Relaxed structures: P63/mcm Hf5Si3(10-10) on Fm-3m BaO(100)

3 cells of Hf5Si3(10-10) on 8 of BaO(100), with [1-210] along [011]; the film is strained by −0.6% and −4.7% in the plane and +1.2% along its normal. The learned potential PET-MAD placed the film on the substrate, for up to three pairs of terminations. DFT then relaxed up to 6 Å on each side of the interface, with the rest of the substrate held and the rest of the film rigid, and the same atoms of each slab alone.

The interface (56 Ba, 60 Hf, 56 O and 36 Si atoms), relaxed in r2SCAN+rVV10:
208
Lattice="7.8013 0 0 0 15.6027 0 0 0 44.8" pbc="T T F"
Ba -0.001 -0.001 6.535
Ba 3.9 -0.001 6.535
Ba -0.001 3.9 6.535
Ba 3.9 3.9 6.535
Ba -0.001 7.8 6.535
Ba 3.9 7.8 6.535
Ba -0.001 11.701 6.535
Ba 3.9 11.701 6.535
O 1.946 1.942 6.673
O 5.846 1.942 6.673
O 1.946 5.843 6.673
O 5.846 5.843 6.673
O 1.946 9.743 6.673
O 5.846 9.743 6.673
O 1.946 13.644 6.673
O 5.846 13.644 6.673
O 3.893 0.004 9.207
O 7.794 0.004 9.207
O 3.893 3.905 9.207
O 7.794 3.905 9.207
O 3.893 7.806 9.207
O 7.794 7.806 9.207
O 3.893 11.706 9.207
O 7.794 11.706 9.207
Ba 1.953 1.954 9.265
Ba 5.854 1.954 9.265
Ba 1.953 5.855 9.265
Ba 5.854 5.855 9.265
Ba 1.953 9.755 9.265
Ba 5.854 9.755 9.265
Ba 1.953 13.656 9.265
Ba 5.854 13.656 9.265
Ba 0 0 12.045
Ba 3.901 0 12.045
O 1.95 1.95 12.045
O 5.851 1.95 12.045
Ba 0 3.901 12.045
Ba 3.901 3.901 12.045
O 1.95 5.851 12.045
O 5.851 5.851 12.045
Ba 0 7.801 12.045
Ba 3.901 7.801 12.045
O 1.95 9.752 12.045
O 5.851 9.752 12.045
Ba 0 11.702 12.045
Ba 3.901 11.702 12.045
O 1.95 13.652 12.045
O 5.851 13.652 12.045
O 0 0 14.803
O 3.901 0 14.803
Ba 1.95 1.95 14.803
Ba 5.851 1.95 14.803
O 0 3.901 14.803
O 3.901 3.901 14.803
Ba 1.95 5.851 14.803
Ba 5.851 5.851 14.803
O 0 7.801 14.803
O 3.901 7.801 14.803
Ba 1.95 9.752 14.803
Ba 5.851 9.752 14.803
O 0 11.702 14.803
O 3.901 11.702 14.803
Ba 1.95 13.652 14.803
Ba 5.851 13.652 14.803
Ba 0 0 17.561
Ba 3.901 0 17.561
O 1.95 1.95 17.561
O 5.851 1.95 17.561
Ba 0 3.901 17.561
Ba 3.901 3.901 17.561
O 1.95 5.851 17.561
O 5.851 5.851 17.561
Ba 0 7.801 17.561
Ba 3.901 7.801 17.561
O 1.95 9.752 17.561
O 5.851 9.752 17.561
Ba 0 11.702 17.561
Ba 3.901 11.702 17.561
O 1.95 13.652 17.561
O 5.851 13.652 17.561
Ba 1.979 1.951 20.211
Ba 1.923 9.753 20.211
O 0.098 0.014 20.326
Ba 5.821 1.943 20.311
O 0.097 3.895 20.343
Ba 5.859 5.841 20.288
O 3.805 7.817 20.328
Ba 5.883 9.744 20.31
O 3.806 11.695 20.344
Ba 5.848 13.643 20.287
O 3.829 0.004 20.406
O 3.829 3.893 20.402
Ba 1.954 5.852 20.374
O 0.074 7.804 20.407
O 0.074 11.695 20.401
Ba 1.951 13.653 20.374
O 5.993 1.96 22.797
O 5.806 5.882 22.771
O 5.718 9.761 22.797
O 5.904 13.684 22.771
Ba 0.039 0.073 23.118
Ba 0.034 3.809 23.146
Ba 3.868 7.875 23.118
Ba 3.874 11.611 23.145
Ba 4.255 3.976 23.362
Ba 7.426 7.722 23.375
Ba 7.454 11.776 23.361
Ba 4.283 15.524 23.375
O 1.95 5.872 23.723
O 1.96 13.674 23.722
O 1.647 1.985 24.488
O 2.264 9.788 24.488
Hf 1.955 5.883 25.745
Hf 1.956 13.684 25.744
Si 4.349 1.984 26.196
Si 7.357 4.608 26.18
Si 4.357 7.167 26.181
Si 7.365 9.785 26.196
Si 4.356 12.41 26.18
Si 7.357 14.968 26.181
Hf 1.912 0.732 26.274
Hf 1.915 3.244 26.295
Hf 2 8.532 26.276
Hf 1.997 11.045 26.294
Hf 6.786 1.985 27.12
Hf 4.836 4.568 27.053
Hf 6.877 7.205 27.056
Hf 4.928 9.787 27.12
Hf 6.878 12.369 27.052
Hf 4.837 15.006 27.056
Si 1.109 1.984 28.704
Si 2.759 4.602 28.668
Si 1.156 7.173 28.665
Si 2.804 9.787 28.704
Si 1.153 12.402 28.667
Si 2.756 14.976 28.665
Hf 3.889 1.987 28.802
Hf 7.768 4.591 28.799
Hf 3.947 7.182 28.8
Hf 0.023 9.787 28.802
Hf 3.946 12.393 28.799
Hf 7.766 14.983 28.8
Hf 4.866 4.586 30.449
Hf 6.849 7.188 30.449
Hf 6.848 12.386 30.449
Hf 4.865 14.99 30.449
Hf 6.837 1.986 30.464
Hf 4.877 9.788 30.465
Hf 1.954 0.686 31.004
Hf 1.953 3.286 31.003
Hf 1.956 5.887 30.992
Hf 1.958 8.487 31.003
Hf 1.959 11.088 31.004
Hf 1.956 13.688 30.991
Si 4.332 1.989 31.444
Si 7.382 4.585 31.444
Si 4.332 7.189 31.444
Si 7.382 9.786 31.444
Si 4.332 12.39 31.444
Si 7.382 14.987 31.444
Si 0.431 1.987 32.932
Si 3.481 4.584 32.932
Si 0.431 7.188 32.932
Si 3.481 9.785 32.932
Si 0.431 12.389 32.932
Si 3.481 14.986 32.932
Hf 5.857 0.685 33.341
Hf 5.856 3.286 33.343
Hf 5.857 5.886 33.341
Hf 5.856 8.487 33.343
Hf 5.857 11.087 33.341
Hf 5.856 13.688 33.343
Hf 2.942 1.984 33.888
Hf 0.971 4.587 33.89
Hf 2.942 7.185 33.888
Hf 0.971 9.788 33.89
Hf 2.942 12.386 33.888
Hf 0.971 14.989 33.89
Hf 0.058 1.988 35.585
Si 5.004 1.984 35.643
Hf 3.848 4.583 35.583
Si 6.707 4.588 35.642
Hf 0.058 7.189 35.585
Si 5.004 7.185 35.643
Hf 3.848 9.784 35.583
Si 6.707 9.789 35.642
Hf 0.058 12.389 35.585
Si 5.004 12.386 35.643
Hf 3.848 14.985 35.583
Si 6.707 14.989 35.642
Hf 2.961 1.987 37.443
Hf 0.946 4.591 37.444
Hf 2.961 7.188 37.443
Hf 0.946 9.791 37.444
Hf 2.961 12.389 37.443
Hf 0.946 14.992 37.444
Hf 5.854 0.683 37.929
Hf 5.851 3.287 37.926
Hf 5.854 5.884 37.929
Hf 5.851 8.488 37.926
Hf 5.854 11.085 37.929
Hf 5.851 13.688 37.926
Si 0.42 1.991 38.292
Si 3.486 4.589 38.291
Si 0.42 7.192 38.292
Si 3.486 9.79 38.291
Si 0.42 12.393 38.292
Si 3.486 14.991 38.291

The strained slab of P63/mcm Hf5Si3(10-10) alone (60 Hf and 36 Si atoms), relaxed in r2SCAN+rVV10:
96
Lattice="7.8013 0 0 0 15.6027 0 0 0 25.6" pbc="T T F"
Si 4.322 1.98 6.685
Si 7.393 4.58 6.686
Si 4.324 7.182 6.686
Si 7.395 9.782 6.685
Si 4.324 12.382 6.686
Si 7.393 14.983 6.685
Hf 1.956 0.681 7.064
Hf 1.957 3.281 7.065
Hf 1.958 5.881 7.063
Hf 1.96 8.482 7.065
Hf 1.96 11.082 7.064
Hf 1.958 13.683 7.064
Hf 6.83 1.98 7.61
Hf 4.884 4.581 7.606
Hf 6.834 7.181 7.605
Hf 4.887 9.782 7.61
Hf 6.834 12.383 7.605
Hf 4.884 14.983 7.606
Si 1.091 1.98 9.34
Si 2.824 4.582 9.339
Si 1.091 7.181 9.339
Si 2.825 9.783 9.341
Si 1.091 12.382 9.339
Si 2.824 14.984 9.339
Hf 3.926 1.981 9.387
Hf 7.792 4.581 9.387
Hf 3.925 7.182 9.387
Hf 7.793 9.782 9.387
Hf 3.925 12.383 9.387
Hf 7.792 14.983 9.387
Hf 6.836 1.98 11.083
Hf 4.882 4.582 11.08
Hf 6.833 7.181 11.078
Hf 4.881 9.783 11.084
Hf 6.833 12.382 11.078
Hf 4.882 14.984 11.08
Hf 1.958 0.681 11.625
Hf 1.958 3.281 11.623
Hf 1.958 5.881 11.624
Hf 1.957 8.482 11.623
Hf 1.958 11.083 11.625
Hf 1.957 13.683 11.622
Si 4.334 1.984 12.06
Si 7.383 4.58 12.061
Si 4.334 7.184 12.06
Si 7.383 9.781 12.061
Si 4.334 12.385 12.06
Si 7.383 14.982 12.061
Si 0.432 1.982 13.549
Si 3.482 4.579 13.548
Si 0.432 7.183 13.549
Si 3.482 9.78 13.548
Si 0.432 12.384 13.549
Si 3.482 14.981 13.548
Hf 5.858 0.68 13.957
Hf 5.858 3.281 13.959
Hf 5.858 5.881 13.957
Hf 5.858 8.482 13.959
Hf 5.858 11.082 13.957
Hf 5.858 13.683 13.959
Hf 2.943 1.979 14.505
Hf 0.973 4.582 14.506
Hf 2.943 7.18 14.505
Hf 0.973 9.783 14.506
Hf 2.943 12.381 14.505
Hf 0.973 14.984 14.506
Hf 0.06 1.983 16.202
Hf 3.849 4.578 16.2
Hf 0.06 7.184 16.202
Hf 3.849 9.779 16.2
Hf 0.06 12.384 16.202
Hf 3.849 14.98 16.2
Si 5.005 1.979 16.259
Si 6.708 4.583 16.259
Si 5.005 7.18 16.259
Si 6.708 9.783 16.259
Si 5.005 12.381 16.259
Si 6.708 14.984 16.259
Hf 2.962 1.982 18.06
Hf 0.947 4.585 18.061
Hf 2.962 7.183 18.06
Hf 0.947 9.786 18.061
Hf 2.962 12.384 18.06
Hf 0.947 14.987 18.061
Hf 5.856 0.678 18.545
Hf 5.853 3.281 18.543
Hf 5.856 5.879 18.545
Hf 5.853 8.482 18.543
Hf 5.856 11.08 18.545
Hf 5.853 13.683 18.543
Si 0.421 1.986 18.909
Si 3.487 4.584 18.907
Si 0.421 7.187 18.909
Si 3.487 9.785 18.907
Si 0.421 12.388 18.909
Si 3.487 14.986 18.907

The interface (56 Ba, 60 Hf, 56 O and 36 Si atoms), relaxed in r2SCAN+rVV10:
208
Lattice="7.8013 0 0 0 15.6027 0 0 0 44.8" pbc="T T F"
Ba -0.001 -0.001 6.685
Ba 3.9 -0.001 6.685
Ba -0.001 3.9 6.685
Ba 3.9 3.9 6.685
Ba -0.001 7.8 6.685
Ba 3.9 7.8 6.685
Ba -0.001 11.701 6.685
Ba 3.9 11.701 6.685
O 1.946 1.942 6.823
O 5.846 1.942 6.823
O 1.946 5.843 6.823
O 5.846 5.843 6.823
O 1.946 9.743 6.823
O 5.846 9.743 6.823
O 1.946 13.644 6.823
O 5.846 13.644 6.823
O 3.893 0.004 9.357
O 7.794 0.004 9.357
Ba 1.953 1.954 9.415
Ba 5.854 1.954 9.415
O 3.893 3.905 9.357
O 7.794 3.905 9.357
Ba 1.953 5.855 9.415
Ba 5.854 5.855 9.415
O 3.893 7.806 9.357
O 7.794 7.806 9.357
Ba 1.953 9.755 9.415
Ba 5.854 9.755 9.415
O 3.893 11.706 9.357
O 7.794 11.706 9.357
Ba 1.953 13.656 9.415
Ba 5.854 13.656 9.415
Ba 0 0 12.195
Ba 3.901 0 12.195
O 1.95 1.95 12.195
O 5.851 1.95 12.195
Ba 0 3.901 12.195
Ba 3.901 3.901 12.195
O 1.95 5.851 12.195
O 5.851 5.851 12.195
Ba 0 7.801 12.195
Ba 3.901 7.801 12.195
O 1.95 9.752 12.195
O 5.851 9.752 12.195
Ba 0 11.702 12.195
Ba 3.901 11.702 12.195
O 1.95 13.652 12.195
O 5.851 13.652 12.195
O 0 0 14.953
O 3.901 0 14.953
Ba 1.95 1.95 14.953
Ba 5.851 1.95 14.953
O 0 3.901 14.953
O 3.901 3.901 14.953
Ba 1.95 5.851 14.953
Ba 5.851 5.851 14.953
O 0 7.801 14.953
O 3.901 7.801 14.953
Ba 1.95 9.752 14.953
Ba 5.851 9.752 14.953
O 0 11.702 14.953
O 3.901 11.702 14.953
Ba 1.95 13.652 14.953
Ba 5.851 13.652 14.953
Ba 0 0 17.711
Ba 3.901 0 17.711
O 1.95 1.95 17.711
O 5.851 1.95 17.711
Ba 0 3.901 17.711
Ba 3.901 3.901 17.711
O 1.95 5.851 17.711
O 5.851 5.851 17.711
Ba 0 7.801 17.711
Ba 3.901 7.801 17.711
O 1.95 9.752 17.711
O 5.851 9.752 17.711
Ba 0 11.702 17.711
Ba 3.901 11.702 17.711
O 1.95 13.652 17.711
O 5.851 13.652 17.711
Ba 1.954 5.851 20.3
Ba 5.865 5.856 20.341
Ba 5.896 1.927 20.442
O 0.112 3.87 20.426
O 3.81 3.941 20.409
O 0.106 7.772 20.417
O 3.802 7.843 20.422
Ba 5.804 9.771 20.438
Ba 1.954 13.657 20.416
Ba 1.931 1.94 20.486
Ba 1.979 9.76 20.476
O 3.882 15.555 20.535
O 0.018 11.757 20.587
O 3.872 11.758 20.621
Ba 5.849 13.658 20.615
O 0.035 15.547 20.623
O 5.527 2.35 22.848
O 5.87 5.865 22.784
O 6.192 9.382 22.848
Ba 3.886 4.177 23.067
Ba 0.056 7.584 23.091
Ba 3.87 11.944 23.489
Ba 0.038 15.344 23.489
Ba 4.024 0.653 23.643
Ba 7.476 3.96 23.556
Ba 4.277 7.763 23.573
Ba 7.683 11.136 23.554
O 5.889 13.614 23.818
O 2.46 9.768 24.05
O 1.437 1.931 24.053
O 1.943 13.605 24.64
O 1.95 5.81 24.682
Hf 5.859 13.616 25.883
Hf 1.035 1.871 26.026
Hf 2.866 9.763 26.024
Hf 2.925 4.647 26.211
Hf 0.983 6.969 26.212
Hf 1.046 12.441 26.22
Hf 2.861 14.786 26.212
Hf 5.854 5.812 26.627
Hf 5.811 3.226 26.696
Hf 5.897 8.394 26.718
Hf 5.841 0.551 26.78
Hf 5.865 11.069 26.759
Si 3.484 1.873 26.951
Si 0.421 9.745 26.951
Si 0.387 4.412 27.112
Si 3.518 7.21 27.104
Si 3.575 12.332 27.116
Si 0.336 14.899 27.116
Si 7.391 1.932 28.547
Si 4.318 9.698 28.547
Si 4.351 4.536 28.589
Si 7.362 7.082 28.593
Si 7.363 12.365 28.576
Si 4.342 14.855 28.578
Hf 1.985 0.604 28.955
Hf 1.993 3.201 28.953
Hf 1.956 5.811 28.962
Hf 1.916 8.422 28.953
Hf 1.923 11.019 28.953
Hf 1.953 13.613 28.972
Hf 4.877 1.907 29.505
Hf 6.831 9.714 29.51
Hf 6.832 4.51 29.56
Hf 4.877 7.113 29.556
Hf 4.886 12.298 29.575
Hf 6.822 14.926 29.577
Si 2.793 1.916 31.25
Hf 7.787 1.908 31.25
Si 1.116 4.508 31.25
Hf 3.926 4.512 31.251
Si 2.793 7.117 31.25
Hf 7.787 7.109 31.25
Si 1.116 9.709 31.25
Hf 3.926 9.713 31.251
Si 2.793 12.318 31.25
Hf 7.787 12.31 31.25
Si 1.116 14.909 31.25
Hf 3.926 14.914 31.251
Hf 4.873 1.911 32.983
Hf 6.84 4.51 32.981
Hf 4.873 7.112 32.983
Hf 6.84 9.711 32.981
Hf 4.873 12.313 32.983
Hf 6.84 14.912 32.981
Hf 1.955 0.612 33.528
Hf 1.956 3.212 33.529
Hf 1.955 5.813 33.528
Hf 1.956 8.413 33.529
Hf 1.955 11.014 33.528
Hf 1.956 13.614 33.529
Si 7.384 1.911 33.944
Si 4.328 4.512 33.943
Si 7.384 7.112 33.944
Si 4.328 9.713 33.943
Si 7.384 12.313 33.944
Si 4.328 14.914 33.943
Si 3.479 1.911 35.413
Si 0.429 4.511 35.414
Si 3.479 7.112 35.413
Si 0.429 9.711 35.414
Si 3.479 12.313 35.413
Si 0.429 14.912 35.414
Hf 5.855 0.611 35.834
Hf 5.855 3.211 35.833
Hf 5.855 5.811 35.834
Hf 5.855 8.412 35.833
Hf 5.855 11.012 35.834
Hf 5.855 13.613 35.833
Hf 0.977 1.911 36.439
Hf 2.933 4.511 36.437
Hf 0.977 7.111 36.439
Hf 2.933 9.712 36.437
Hf 0.977 12.312 36.439
Hf 2.933 14.913 36.437
Hf 3.898 1.91 38.015
Hf 0.008 4.513 38.014
Hf 3.898 7.111 38.015
Hf 0.008 9.714 38.014
Hf 3.898 12.312 38.015
Hf 0.008 14.915 38.014
Si 6.682 1.911 38.122
Si 5.028 4.51 38.123
Si 6.682 7.112 38.122
Si 5.028 9.711 38.123
Si 6.682 12.312 38.122
Si 5.028 14.912 38.123

The strained slab of P63/mcm Hf5Si3(10-10) alone (60 Hf and 36 Si atoms), relaxed in r2SCAN+rVV10:
96
Lattice="7.8013 0 0 0 15.6027 0 0 0 25.6" pbc="T T F"
Hf 0.886 1.916 6.875
Hf 3.044 4.516 6.875
Hf 0.886 7.117 6.875
Hf 3.043 9.717 6.875
Hf 0.886 12.318 6.875
Hf 3.043 14.918 6.875
Hf 5.865 0.615 7.289
Hf 5.865 3.216 7.291
Hf 5.865 5.816 7.29
Hf 5.865 8.417 7.29
Hf 5.865 11.017 7.29
Hf 5.865 13.618 7.291
Si 3.471 1.915 7.639
Si 0.459 4.517 7.637
Si 3.471 7.116 7.639
Si 0.458 9.718 7.639
Si 3.471 12.317 7.639
Si 0.458 14.918 7.639
Si 7.37 1.915 9.233
Si 4.36 4.517 9.233
Si 7.37 7.116 9.233
Si 4.36 9.718 9.233
Si 7.37 12.317 9.233
Si 4.36 14.919 9.233
Hf 1.964 0.616 9.593
Hf 1.964 3.216 9.591
Hf 1.964 5.816 9.593
Hf 1.964 8.417 9.591
Hf 1.964 11.017 9.593
Hf 1.964 13.618 9.591
Hf 4.873 1.916 10.171
Hf 6.858 4.515 10.17
Hf 4.873 7.117 10.171
Hf 6.857 9.716 10.17
Hf 4.873 12.318 10.171
Hf 6.857 14.917 10.17
Si 2.802 1.921 11.888
Hf 7.796 1.913 11.888
Si 1.125 4.513 11.888
Hf 3.935 4.517 11.889
Si 2.802 7.122 11.888
Hf 7.796 7.114 11.888
Si 1.125 9.714 11.888
Hf 3.935 9.718 11.889
Si 2.802 12.323 11.888
Hf 7.796 12.315 11.888
Si 1.125 14.915 11.888
Hf 3.935 14.919 11.889
Hf 4.882 1.916 13.62
Hf 6.849 4.515 13.619
Hf 4.882 7.117 13.62
Hf 6.849 9.716 13.619
Hf 4.882 12.318 13.62
Hf 6.849 14.917 13.619
Hf 1.964 0.617 14.166
Hf 1.965 3.217 14.166
Hf 1.964 5.818 14.166
Hf 1.965 8.418 14.166
Hf 1.964 11.019 14.166
Hf 1.965 13.619 14.166
Si 7.394 1.916 14.581
Si 4.337 4.517 14.581
Si 7.394 7.117 14.581
Si 4.337 9.718 14.581
Si 7.394 12.318 14.581
Si 4.337 14.919 14.581
Si 3.488 1.916 16.05
Si 0.439 4.516 16.052
Si 3.488 7.117 16.05
Si 0.439 9.716 16.052
Si 3.488 12.318 16.05
Si 0.439 14.917 16.052
Hf 5.864 0.616 16.472
Hf 5.864 3.216 16.471
Hf 5.864 5.816 16.472
Hf 5.864 8.417 16.471
Hf 5.864 11.017 16.472
Hf 5.864 13.618 16.471
Hf 0.986 1.916 17.076
Hf 2.942 4.516 17.074
Hf 0.986 7.117 17.076
Hf 2.942 9.717 17.074
Hf 0.986 12.317 17.076
Hf 2.942 14.918 17.074
Hf 3.907 1.915 18.652
Hf 0.017 4.519 18.651
Hf 3.907 7.116 18.652
Hf 0.017 9.72 18.651
Hf 3.907 12.317 18.652
Hf 0.017 14.92 18.651
Si 6.691 1.916 18.759
Si 5.037 4.515 18.76
Si 6.691 7.117 18.759
Si 5.037 9.716 18.76
Si 6.691 12.318 18.759
Si 5.037 14.917 18.76

The interface (56 Ba, 60 Hf, 56 O and 36 Si atoms), relaxed in r2SCAN+rVV10:
208
Lattice="7.8013 0 0 0 15.6027 0 0 0 44.8" pbc="T T F"
Ba -0.001 -0.001 6.644
Ba 3.9 -0.001 6.644
Ba -0.001 3.9 6.644
Ba 3.9 3.9 6.644
Ba -0.001 7.8 6.644
Ba 3.9 7.8 6.644
Ba -0.001 11.701 6.644
Ba 3.9 11.701 6.644
O 1.946 1.942 6.782
O 5.846 1.942 6.782
O 1.946 5.843 6.782
O 5.846 5.843 6.782
O 1.946 9.743 6.782
O 5.846 9.743 6.782
O 1.946 13.644 6.782
O 5.846 13.644 6.782
O 3.893 0.004 9.316
O 7.794 0.004 9.316
O 3.893 3.905 9.316
O 7.794 3.905 9.316
O 3.893 7.806 9.316
O 7.794 7.806 9.316
O 3.893 11.706 9.316
O 7.794 11.706 9.316
Ba 1.953 1.954 9.374
Ba 5.854 1.954 9.374
Ba 1.953 5.855 9.374
Ba 5.854 5.855 9.374
Ba 1.953 9.755 9.374
Ba 5.854 9.755 9.374
Ba 1.953 13.656 9.374
Ba 5.854 13.656 9.374
Ba 0 0 12.154
Ba 3.901 0 12.154
O 1.95 1.95 12.154
O 5.851 1.95 12.154
Ba 0 3.901 12.154
Ba 3.901 3.901 12.154
O 1.95 5.851 12.154
O 5.851 5.851 12.154
Ba 0 7.801 12.154
Ba 3.901 7.801 12.154
O 1.95 9.752 12.154
O 5.851 9.752 12.154
Ba 0 11.702 12.154
Ba 3.901 11.702 12.154
O 1.95 13.652 12.154
O 5.851 13.652 12.154
O 0 0 14.912
O 3.901 0 14.912
Ba 1.95 1.95 14.912
Ba 5.851 1.95 14.912
O 0 3.901 14.912
O 3.901 3.901 14.912
Ba 1.95 5.851 14.912
Ba 5.851 5.851 14.912
O 0 7.801 14.912
O 3.901 7.801 14.912
Ba 1.95 9.752 14.912
Ba 5.851 9.752 14.912
O 0 11.702 14.912
O 3.901 11.702 14.912
Ba 1.95 13.652 14.912
Ba 5.851 13.652 14.912
Ba 0 0 17.67
Ba 3.901 0 17.67
O 1.95 1.95 17.67
O 5.851 1.95 17.67
Ba 0 3.901 17.67
Ba 3.901 3.901 17.67
O 1.95 5.851 17.67
O 5.851 5.851 17.67
Ba 0 7.801 17.67
Ba 3.901 7.801 17.67
O 1.95 9.752 17.67
O 5.851 9.752 17.67
Ba 0 11.702 17.67
Ba 3.901 11.702 17.67
O 1.95 13.652 17.67
O 5.851 13.652 17.67
Ba 1.92 1.932 20.381
Ba 5.86 1.975 20.438
O 0.196 3.944 20.402
Ba 5.972 5.832 20.428
Ba 2.005 5.864 20.367
Ba 5.884 9.733 20.382
Ba 1.944 9.777 20.439
O 7.608 11.745 20.407
Ba 1.833 13.633 20.427
Ba 5.799 13.666 20.366
O 3.879 0.016 20.469
O 7.746 0.012 20.46
O 3.765 3.866 20.473
O 0.058 7.815 20.462
O 3.925 7.817 20.47
O 4.039 11.668 20.471
O 6.115 2.286 22.923
O 5.911 5.612 22.881
O 1.696 10.093 22.925
O 1.894 13.42 22.881
Ba 4.13 3.776 23.254
Ba 4.136 7.534 23.275
Ba 3.678 11.584 23.253
Ba 3.675 15.338 23.274
Ba 7.524 0.198 23.421
Ba 0.103 4.061 23.45
Ba 0.289 8.004 23.425
Ba 7.704 11.864 23.448
O 1.847 1.414 24.096
O 1.917 6.087 24.055
O 5.963 9.213 24.096
O 5.891 13.889 24.055
Hf 1.984 1.211 26.089
Hf 2.03 6.213 26.069
Hf 5.825 9.012 26.089
Hf 5.779 14.015 26.069
Si 4.749 1.106 26.228
Si 3.061 8.905 26.228
Si 3.139 3.71 26.348
Si 4.769 6.231 26.256
Si 4.672 11.511 26.347
Si 3.041 14.033 26.255
Hf 5.893 3.66 26.437
Hf 1.918 11.46 26.436
Hf 6.823 1.074 27.918
Hf 0.985 3.69 27.938
Hf 6.839 6.294 27.912
Hf 0.987 8.875 27.919
Hf 6.826 11.492 27.937
Hf 0.971 14.095 27.911
Hf 3.914 2.383 28.55
Hf 3.914 7.587 28.494
Hf 3.897 10.184 28.549
Hf 3.897 15.389 28.494
Hf 3.918 4.988 28.571
Hf 3.892 12.789 28.57
Si 1.525 1.084 28.896
Si 1.535 6.293 28.893
Si 6.285 8.886 28.897
Si 6.275 14.095 28.893
Si 6.303 3.686 28.984
Si 1.507 11.486 28.983
Si 5.437 1.085 30.416
Si 2.381 3.682 30.44
Si 5.444 6.288 30.419
Si 2.374 8.887 30.416
Si 5.43 11.483 30.439
Si 2.367 14.091 30.419
Hf 0.014 2.382 30.838
Hf 0.02 4.992 30.837
Hf 0.007 7.587 30.816
Hf 7.796 10.183 30.84
Hf 7.791 12.793 30.835
Hf 0.002 15.389 30.818
Hf 2.922 1.086 31.39
Hf 4.889 3.685 31.392
Hf 2.922 6.287 31.39
Hf 4.889 8.886 31.392
Hf 2.922 11.488 31.39
Hf 4.889 14.087 31.392
Si 0.843 1.091 33.123
Hf 5.837 1.083 33.124
Hf 1.976 3.687 33.124
Si 6.967 3.683 33.123
Si 0.843 6.292 33.123
Hf 5.837 6.284 33.124
Hf 1.976 8.888 33.124
Si 6.967 8.884 33.123
Si 0.843 11.493 33.123
Hf 5.837 11.485 33.124
Hf 1.976 14.089 33.124
Si 6.967 14.085 33.123
Hf 2.925 1.086 34.833
Hf 4.885 3.687 34.833
Hf 2.925 6.287 34.833
Hf 4.885 8.887 34.833
Hf 2.925 11.488 34.833
Hf 4.885 14.088 34.833
Hf 0.004 2.387 35.414
Hf 0.004 4.988 35.415
Hf 0.004 7.588 35.414
Hf 0.004 10.189 35.415
Hf 0.004 12.789 35.414
Hf 0.004 15.39 35.415
Si 5.418 1.09 35.781
Si 2.392 3.688 35.782
Si 5.418 6.291 35.781
Si 2.392 8.889 35.782
Si 5.418 11.492 35.781
Si 2.392 14.09 35.782
Si 1.526 1.087 37.336
Si 6.289 3.687 37.338
Si 1.526 6.288 37.336
Si 6.289 8.888 37.338
Si 1.526 11.489 37.336
Si 6.289 14.089 37.338
Hf 3.906 2.386 37.687
Hf 3.906 4.986 37.684
Hf 3.906 7.587 37.687
Hf 3.906 10.187 37.684
Hf 3.906 12.788 37.687
Hf 3.906 15.388 37.684
Hf 6.769 1.089 38.169
Hf 1.043 3.688 38.17
Hf 6.769 6.289 38.169
Hf 1.043 8.889 38.17
Hf 6.769 11.49 38.169
Hf 1.043 14.09 38.17

The strained slab of P63/mcm Hf5Si3(10-10) alone (60 Hf and 36 Si atoms), relaxed in r2SCAN+rVV10:
96
Lattice="7.8013 0 0 0 15.6027 0 0 0 25.6" pbc="T T F"
Si 4.717 1.091 6.821
Si 3.096 3.699 6.821
Si 4.716 6.293 6.821
Si 3.096 8.898 6.821
Si 4.717 11.496 6.821
Si 3.098 14.099 6.822
Hf 1.938 1.096 6.926
Hf 5.875 3.694 6.926
Hf 1.936 6.297 6.925
Hf 5.875 8.895 6.926
Hf 1.938 11.497 6.926
Hf 5.877 14.096 6.926
Hf 6.821 1.095 8.518
Hf 0.993 3.695 8.518
Hf 6.821 6.296 8.518
Hf 0.993 8.896 8.518
Hf 6.821 11.497 8.518
Hf 0.994 14.097 8.518
Hf 3.907 2.395 9.108
Hf 3.907 4.995 9.111
Hf 3.907 7.596 9.109
Hf 3.907 10.197 9.11
Hf 3.907 12.797 9.11
Hf 3.907 15.398 9.111
Si 1.52 1.095 9.533
Si 6.294 3.695 9.533
Si 1.52 6.296 9.533
Si 6.294 8.896 9.533
Si 1.52 11.497 9.533
Si 6.294 14.097 9.533
Si 5.433 1.095 11.014
Si 2.382 3.695 11.014
Si 5.433 6.296 11.014
Si 2.382 8.896 11.014
Si 5.433 11.496 11.014
Si 2.382 14.097 11.014
Hf 0.006 2.396 11.425
Hf 0.006 4.996 11.427
Hf 0.006 7.596 11.425
Hf 0.006 10.197 11.428
Hf 0.006 12.797 11.425
Hf 0.006 15.398 11.428
Hf 2.924 1.095 11.98
Hf 4.891 3.695 11.982
Hf 2.924 6.296 11.98
Hf 4.891 8.896 11.982
Hf 2.924 11.497 11.98
Hf 4.891 14.097 11.982
Si 0.845 1.101 13.714
Hf 5.838 1.092 13.714
Hf 1.977 3.697 13.715
Si 6.969 3.692 13.714
Si 0.845 6.302 13.714
Hf 5.838 6.293 13.714
Hf 1.977 8.898 13.715
Si 6.969 8.893 13.714
Si 0.845 11.503 13.714
Hf 5.838 11.494 13.714
Hf 1.977 14.098 13.715
Si 6.969 14.094 13.714
Hf 2.927 1.095 15.424
Hf 4.887 3.696 15.423
Hf 2.927 6.296 15.424
Hf 4.887 8.897 15.423
Hf 2.927 11.497 15.424
Hf 4.887 14.098 15.423
Hf 0.006 2.397 16.004
Hf 0.005 4.997 16.006
Hf 0.006 7.598 16.004
Hf 0.005 10.198 16.006
Hf 0.006 12.798 16.004
Hf 0.005 15.399 16.006
Si 5.42 1.099 16.372
Si 2.394 3.698 16.372
Si 5.42 6.3 16.372
Si 2.394 8.899 16.372
Si 5.42 11.501 16.372
Si 2.394 14.099 16.372
Si 1.527 1.097 17.926
Si 6.291 3.696 17.928
Si 1.527 6.297 17.926
Si 6.291 8.897 17.928
Si 1.527 11.498 17.926
Si 6.291 14.098 17.928
Hf 3.908 2.396 18.277
Hf 3.908 4.996 18.274
Hf 3.908 7.597 18.277
Hf 3.908 10.197 18.274
Hf 3.908 12.797 18.277
Hf 3.908 15.397 18.274
Hf 6.771 1.098 18.759
Hf 1.045 3.697 18.761
Hf 6.771 6.299 18.759
Hf 1.045 8.898 18.761
Hf 6.771 11.5 18.759
Hf 1.045 14.099 18.761
